Relaxed structures from a DFT study of trimethyl(pyrrolidino)silane adsorbed on amorphous Al2O3 with 7.2 OH per nm²

They can include metastable forms and reference structures, such as a clean host or a free molecule. Learned potentials proposed many of the starting structures, and made any amorphous part.

A slab (Al36C7H31NO61Si), relaxed in r2SCAN+rVV10 with the first 52 atoms held:
137
Lattice="10.3634 0 0 -0.0736 10.699 0 0 0 36" pbc="T T F"
H 0.559 4.656 5
H 9.607 0.713 5.199
H 5.632 10.403 5.731
O 0.467 5.129 5.829
O 9.748 10.666 5.761
H 9.216 6.821 6.071
O 5.081 10.394 6.52
H 5.85 3.325 6.611
H 1.074 0.032 6.696
O 8.667 6.339 6.703
O 9.895 2.857 6.856
O 7.309 9.059 6.923
O 7.394 1.112 7.008
O 5.21 2.731 7.013
O 2.407 3.369 7.13
Al 9.449 4.684 7.081
Al 1.776 5.05 7.104
O 2.843 6.349 7.106
Al 8.641 10.293 7.097
O 1.708 0.529 7.281
Al 1.059 2.227 7.485
Al 5.694 1.061 7.626
O 7.882 4.029 7.639
O 9.609 8.793 7.656
Al 8.473 2.212 7.85
Al 5.698 9.097 7.78
Al 8.071 7.673 7.858
O 3.776 9.044 8.201
Al 3.864 3.176 8.336
O 0.419 4.942 8.326
O 9.387 0.712 8.424
Al 3.141 7.388 8.432
O 4.031 1.361 8.509
O 6.329 7.542 8.528
Al 2.936 10.63 8.5
O 5.972 10.427 8.972
Al 6.879 4.149 9.114
O 0.801 2.328 9.245
O 5.134 4.168 9.174
Al 10.305 8.272 9.16
O 1.593 7.613 9.329
O 9.011 7.104 9.36
O 7.605 2.534 9.503
O 2.728 4.054 9.619
Al 0.226 0.58 9.739
O 4.096 6.629 9.674
Al 0.954 4.024 9.782
O 1.936 10.629 9.955
O 7.274 5.504 10.122
Al 5.875 6.843 10.183
O 9.971 9.604 10.252
Al 4.009 4.947 10.604
Al 5.885 10.117 10.64
Al 8.892 5.936 10.701
O 10.054 4.552 10.948
Al 8.015 1.814 11.087
Al 1.989 7.266 11.083
O 9.74 1.319 11.215
O 6.375 8.449 11.197
O 4.387 10.53 11.499
O 6.882 0.554 11.576
O 2.48 5.65 11.571
O 5.234 5.973 11.621
O 0.269 7.418 11.66
Al 2.551 10.396 11.685
O 4.519 3.566 11.759
Al 10.096 9.12 11.897
O 2.731 8.535 12.065
O 7.639 3.123 12.178
O 2.318 1.417 12.336
O 8.612 5.925 12.513
O 0.876 10.224 12.536
Al 0.392 1.203 12.722
Al 3.499 2.588 12.826
Al 6.016 3.336 12.771
Al 9.673 4.358 12.806
Al 7.07 8.51 12.881
Al 5.363 0.234 13.032
O 8.821 8.603 12.96
O 0.317 2.923 13.293
Al 2.271 5.352 13.314
Al 5.129 6.145 13.324
O 5.081 1.911 13.482
O 0.55 5.511 13.538
Al 9.958 7.037 13.459
H 1.236 3.246 13.638
O 2.655 3.746 13.805
O 6.49 7.147 13.812
O 6.634 9.998 13.789
O 6.044 4.715 13.913
O 3.493 6.571 13.884
Al 2.849 8.335 13.934
O 3.929 9.951 13.912
O 9.412 0.93 13.957
Al 7.64 5.63 14.098
O 0.983 8.044 14.176
O 8.653 4.137 14.339
Al 8.023 10.69 14.692
Al 9.1 2.505 14.889
O 8.858 6.737 14.947
H 3.978 9.995 14.883
H 0.811 8.404 15.054
H 8.569 7.582 15.349
O 7.585 1.571 15.399
H 3.517 1.29 15.491
H 4.779 3.315 15.673
O 3.009 8.608 15.702
O 8.477 9.422 15.798
H 6.843 1.822 16.061
O 10.148 2.579 16.262
H 3.014 7.84 16.274
C 3.417 1.787 16.46
H 2.412 2.206 16.504
H 0.187 3.426 16.454
C 4.511 2.838 16.614
H 8.91 9.667 16.617
H 5.58 0.02 16.788
H 7.831 4.446 16.819
N 5.692 2.111 17.187
H 6.231 5.143 17.152
H 4.175 3.625 17.302
H 3.187 10.522 17.427
C 5.242 0.737 17.551
C 3.72 0.799 17.582
C 7.086 4.629 17.599
H 8.77 1.909 18.087
H 7.539 5.309 18.324
Si 6.583 3.022 18.409
H 5.678 0.414 18.5
H 3.381 1.205 18.541
C 8.079 2.041 18.923
H 7.814 1.063 19.33
H 8.618 2.58 19.707
H 4.603 3.923 19.65
C 5.497 3.348 19.9
H 5.172 2.412 20.362
H 6.048 3.911 20.658

A slab (Al36C7H31NO61Si), relaxed in r2SCAN+rVV10 with the first 52 atoms held:
137
Lattice="10.3634 0 0 -0.0736 10.699 0 0 0 36" pbc="T T F"
H 0.559 4.656 5
H 9.607 0.713 5.199
H 5.632 10.403 5.731
O 0.467 5.129 5.829
O 9.748 10.666 5.761
H 9.216 6.821 6.071
O 5.081 10.394 6.52
H 5.85 3.325 6.611
H 1.074 0.032 6.696
O 8.667 6.339 6.703
O 9.895 2.857 6.856
O 7.309 9.059 6.923
O 7.394 1.112 7.008
O 5.21 2.731 7.013
O 2.407 3.369 7.13
Al 9.449 4.684 7.081
Al 1.776 5.05 7.104
O 2.843 6.349 7.106
Al 8.641 10.293 7.097
O 1.708 0.529 7.281
Al 1.059 2.227 7.485
Al 5.694 1.061 7.626
O 7.882 4.029 7.639
O 9.609 8.793 7.656
Al 8.473 2.212 7.85
Al 5.698 9.097 7.78
Al 8.071 7.673 7.858
O 3.776 9.044 8.201
Al 3.864 3.176 8.336
O 0.419 4.942 8.326
O 9.387 0.712 8.424
Al 3.141 7.388 8.432
O 4.031 1.361 8.509
O 6.329 7.542 8.528
Al 2.936 10.63 8.5
O 5.972 10.427 8.972
Al 6.879 4.149 9.114
O 0.801 2.328 9.245
O 5.134 4.168 9.174
Al 10.305 8.272 9.16
O 1.593 7.613 9.329
O 9.011 7.104 9.36
O 7.605 2.534 9.503
O 2.728 4.054 9.619
Al 0.226 0.58 9.739
O 4.096 6.629 9.674
Al 0.954 4.024 9.782
O 1.936 10.629 9.955
O 7.274 5.504 10.122
Al 5.875 6.843 10.183
O 9.971 9.604 10.252
Al 4.009 4.947 10.604
Al 5.911 10.127 10.649
Al 8.892 5.938 10.703
O 10.026 4.527 10.94
Al 8.038 1.835 11.088
Al 1.982 7.267 11.075
O 9.757 1.337 11.199
O 6.376 8.439 11.202
O 2.458 5.641 11.548
O 4.406 10.537 11.505
O 6.898 0.583 11.589
O 5.237 5.97 11.627
O 0.258 7.424 11.644
Al 2.568 10.395 11.68
O 4.544 3.56 11.765
Al 10.104 9.122 11.903
O 2.736 8.536 12.046
O 7.706 3.152 12.218
O 2.315 1.443 12.32
O 8.59 5.969 12.492
O 0.899 10.229 12.52
Al 0.429 1.219 12.68
Al 3.51 2.598 12.831
Al 6.042 3.353 12.791
Al 9.488 4.362 12.81
Al 7.053 8.418 12.885
O 8.801 8.677 12.985
Al 5.364 0.223 13.051
Al 2.219 5.343 13.284
Al 5.111 6.122 13.329
O 0.222 2.927 13.352
Al 9.911 6.981 13.41
O 5.096 1.91 13.508
O 0.5 5.468 13.521
H 1.135 3.286 13.647
O 2.624 3.743 13.793
O 3.45 6.574 13.831
O 6.62 9.935 13.778
O 9.458 0.885 13.873
O 6.442 7.124 13.902
Al 2.814 8.33 13.916
O 3.882 9.984 13.902
O 5.965 4.68 13.976
O 0.938 8.032 14.135
O 8.579 4.125 14.445
Al 8.136 10.544 14.525
Al 7.487 5.6 14.594
Al 9.175 2.462 14.835
H 0.635 8.609 14.847
O 8.899 6.77 14.94
H 3.833 10.109 14.864
O 7.688 1.416 15.316
H 8.732 7.643 15.35
O 2.99 8.622 15.678
O 8.711 9.407 15.732
H 3.621 4.676 15.764
H 6.967 1.62 15.912
H 5.6 2.754 16.002
H 6.938 7.811 16.167
O 10.108 2.449 16.292
H 0.532 2.991 16.343
H 3.847 6.345 16.293
H 2.496 8.058 16.273
H 9.103 9.807 16.51
C 3.891 5.304 16.614
N 6.934 5.708 16.628
H 8.887 4.793 16.695
C 6.694 7.169 17.008
C 5.733 2.966 17.066
H 5.634 7.335 17.214
Si 5.521 4.793 17.329
H 9.505 6.989 17.325
H 6.691 2.599 17.441
H 3.13 5.16 17.389
C 8.198 5.281 17.381
H 4.939 2.445 17.608
C 8.785 6.541 18.009
H 7.938 4.55 18.15
C 7.585 7.463 18.207
H 7.861 8.518 18.233
H 9.3 6.315 18.944
H 7.074 7.228 19.141
C 5.445 5.117 19.175
H 5.126 6.136 19.4
H 4.68 4.448 19.58
H 6.368 4.92 19.721

A slab (Al36C7H31NO61Si), relaxed in r2SCAN+rVV10 with the first 52 atoms held:
137
Lattice="10.3634 0 0 -0.0736 10.699 0 0 0 36" pbc="T T F"
H 0.559 4.656 5
H 9.607 0.713 5.199
H 5.632 10.403 5.731
O 0.467 5.129 5.829
O 9.748 10.666 5.761
H 9.216 6.821 6.071
O 5.081 10.394 6.52
H 5.85 3.325 6.611
H 1.074 0.032 6.696
O 8.667 6.339 6.703
O 9.895 2.857 6.856
O 7.309 9.059 6.923
O 7.394 1.112 7.008
O 5.21 2.731 7.013
O 2.407 3.369 7.13
Al 9.449 4.684 7.081
Al 1.776 5.05 7.104
O 2.843 6.349 7.106
Al 8.641 10.293 7.097
O 1.708 0.529 7.281
Al 1.059 2.227 7.485
Al 5.694 1.061 7.626
O 7.882 4.029 7.639
O 9.609 8.793 7.656
Al 8.473 2.212 7.85
Al 5.698 9.097 7.78
Al 8.071 7.673 7.858
O 3.776 9.044 8.201
Al 3.864 3.176 8.336
O 0.419 4.942 8.326
O 9.387 0.712 8.424
Al 3.141 7.388 8.432
O 4.031 1.361 8.509
O 6.329 7.542 8.528
Al 2.936 10.63 8.5
O 5.972 10.427 8.972
Al 6.879 4.149 9.114
O 0.801 2.328 9.245
O 5.134 4.168 9.174
Al 10.305 8.272 9.16
O 1.593 7.613 9.329
O 9.011 7.104 9.36
O 7.605 2.534 9.503
O 2.728 4.054 9.619
Al 0.226 0.58 9.739
O 4.096 6.629 9.674
Al 0.954 4.024 9.782
O 1.936 10.629 9.955
O 7.274 5.504 10.122
Al 5.875 6.843 10.183
O 9.971 9.604 10.252
Al 4.009 4.947 10.604
Al 5.886 10.119 10.641
Al 8.893 5.934 10.7
O 10.057 4.549 10.952
Al 8.014 1.816 11.088
Al 1.989 7.268 11.084
O 9.741 1.327 11.211
O 6.374 8.449 11.195
O 4.388 10.531 11.5
O 6.885 0.551 11.578
O 2.48 5.65 11.572
O 5.233 5.974 11.622
O 0.267 7.418 11.659
Al 2.552 10.398 11.689
O 4.514 3.566 11.76
Al 10.097 9.121 11.898
O 2.729 8.535 12.068
O 7.627 3.124 12.172
O 2.313 1.426 12.328
O 8.615 5.925 12.511
O 0.875 10.229 12.536
Al 0.393 1.21 12.715
Al 3.494 2.591 12.827
Al 6.01 3.337 12.771
Al 9.681 4.358 12.81
Al 7.067 8.511 12.877
Al 5.355 0.236 13.037
O 8.817 8.61 12.961
O 0.323 2.924 13.313
Al 2.273 5.355 13.315
Al 5.125 6.151 13.325
O 5.074 1.914 13.49
O 0.554 5.515 13.541
Al 9.955 7.036 13.459
H 1.248 3.249 13.646
O 2.656 3.749 13.813
O 6.489 7.148 13.809
O 6.624 9.995 13.791
O 9.4 0.938 13.93
O 6.041 4.719 13.909
O 3.489 6.577 13.885
Al 2.84 8.342 13.942
O 3.895 9.98 13.908
Al 7.639 5.626 14.088
O 0.969 8.053 14.175
O 8.649 4.129 14.329
Al 8.035 10.679 14.674
Al 9.1 2.499 14.895
O 8.853 6.728 14.944
H 3.899 10.09 14.874
H 0.751 8.496 15.004
H 8.574 7.578 15.343
O 7.598 1.545 15.412
H 3.869 1.523 15.608
O 3.005 8.62 15.702
O 8.544 9.405 15.755
H 5.302 3.663 16.077
H 6.945 1.781 16.166
O 10.079 2.559 16.316
H 2.879 7.869 16.283
H 0.329 3.288 16.412
H 2.82 0.463 16.572
C 3.472 1.34 16.61
H 7.575 4.422 16.601
H 8.829 9.648 16.637
H 5.838 9.85 16.631
H 2.853 2.201 16.869
C 5.63 3.634 17.117
C 6.833 4.522 17.4
N 6.102 2.27 17.469
H 6.567 5.577 17.499
H 4.785 3.945 17.749
C 5.554 10.085 17.66
Si 4.854 1.073 17.828
H 8.149 2.001 17.985
H 4.846 9.315 17.972
H 6.45 9.993 18.281
C 7.237 2.405 18.436
C 7.392 3.908 18.681
H 8.429 4.183 18.875
H 7.043 1.86 19.364
H 6.786 4.221 19.537
C 4.214 1.305 19.572
H 3.357 0.649 19.744
H 3.877 2.331 19.739
H 4.963 1.069 20.331

A slab (Al36C7H31NO61Si), relaxed in r2SCAN+rVV10 with the first 52 atoms held:
137
Lattice="10.3634 0 0 -0.0736 10.699 0 0 0 36" pbc="T T F"
H 0.559 4.656 5
H 9.607 0.713 5.199
H 5.632 10.403 5.731
O 0.467 5.129 5.829
O 9.748 10.666 5.761
H 9.216 6.821 6.071
O 5.081 10.394 6.52
H 5.85 3.325 6.611
H 1.074 0.032 6.696
O 8.667 6.339 6.703
O 9.895 2.857 6.856
O 7.309 9.059 6.923
O 7.394 1.112 7.008
O 5.21 2.731 7.013
O 2.407 3.369 7.13
Al 9.449 4.684 7.081
Al 1.776 5.05 7.104
O 2.843 6.349 7.106
Al 8.641 10.293 7.097
O 1.708 0.529 7.281
Al 1.059 2.227 7.485
Al 5.694 1.061 7.626
O 7.882 4.029 7.639
O 9.609 8.793 7.656
Al 8.473 2.212 7.85
Al 5.698 9.097 7.78
Al 8.071 7.673 7.858
O 3.776 9.044 8.201
Al 3.864 3.176 8.336
O 0.419 4.942 8.326
O 9.387 0.712 8.424
Al 3.141 7.388 8.432
O 4.031 1.361 8.509
O 6.329 7.542 8.528
Al 2.936 10.63 8.5
O 5.972 10.427 8.972
Al 6.879 4.149 9.114
O 0.801 2.328 9.245
O 5.134 4.168 9.174
Al 10.305 8.272 9.16
O 1.593 7.613 9.329
O 9.011 7.104 9.36
O 7.605 2.534 9.503
O 2.728 4.054 9.619
Al 0.226 0.58 9.739
O 4.096 6.629 9.674
Al 0.954 4.024 9.782
O 1.936 10.629 9.955
O 7.274 5.504 10.122
Al 5.875 6.843 10.183
O 9.971 9.604 10.252
Al 4.009 4.947 10.604
Al 5.884 10.118 10.64
Al 8.894 5.934 10.701
O 10.056 4.548 10.952
Al 8.013 1.815 11.088
Al 1.988 7.267 11.083
O 9.741 1.327 11.21
O 6.372 8.449 11.195
O 4.386 10.531 11.499
O 6.883 0.551 11.578
O 2.479 5.65 11.572
O 5.233 5.974 11.622
O 0.265 7.415 11.656
Al 2.551 10.398 11.688
O 4.513 3.567 11.761
Al 10.097 9.119 11.898
O 2.728 8.535 12.066
O 7.627 3.124 12.173
O 2.312 1.424 12.328
O 8.613 5.923 12.511
O 0.874 10.228 12.536
Al 0.39 1.208 12.716
Al 3.493 2.591 12.827
Al 6.01 3.337 12.773
Al 9.678 4.356 12.81
Al 7.066 8.51 12.877
Al 5.356 0.235 13.035
O 8.816 8.605 12.957
O 0.32 2.921 13.317
Al 2.271 5.355 13.315
Al 5.124 6.15 13.325
O 5.073 1.913 13.488
O 0.551 5.512 13.539
Al 9.952 7.034 13.456
H 1.247 3.248 13.645
O 2.652 3.748 13.811
O 6.488 7.147 13.809
O 6.625 9.994 13.791
O 9.396 0.935 13.929
O 6.039 4.718 13.911
O 3.488 6.577 13.886
Al 2.839 8.342 13.939
O 3.902 9.971 13.907
Al 7.637 5.625 14.089
O 0.968 8.049 14.17
O 8.647 4.128 14.332
Al 8.031 10.68 14.676
Al 9.099 2.498 14.895
O 8.851 6.728 14.944
H 3.909 10.077 14.874
H 0.762 8.474 15.011
H 8.571 7.578 15.344
O 7.593 1.547 15.41
H 3.9 1.515 15.589
O 2.988 8.624 15.702
O 8.53 9.406 15.761
H 5.333 3.677 16.11
H 6.947 1.777 16.17
O 10.076 2.546 16.317
H 2.89 7.87 16.282
H 0.356 3.25 16.405
H 2.823 0.472 16.545
C 3.485 1.342 16.585
H 7.614 4.396 16.641
H 8.873 9.654 16.62
H 5.852 9.839 16.66
H 2.873 2.212 16.831
C 5.659 3.63 17.151
C 6.876 4.495 17.444
N 6.11 2.253 17.484
H 6.628 5.551 17.561
C 5.533 10.074 17.679
Si 4.846 1.069 17.826
H 4.818 3.946 17.786
H 8.149 1.939 18.001
H 4.804 9.311 17.963
H 6.405 9.968 18.33
C 7.244 2.357 18.454
C 7.428 3.854 18.715
H 8.471 4.106 18.908
H 7.038 1.806 19.376
C 4.178 1.315 19.558
H 6.832 4.168 19.577
H 3.33 0.647 19.729
H 3.819 2.337 19.705
H 4.921 1.105 20.331
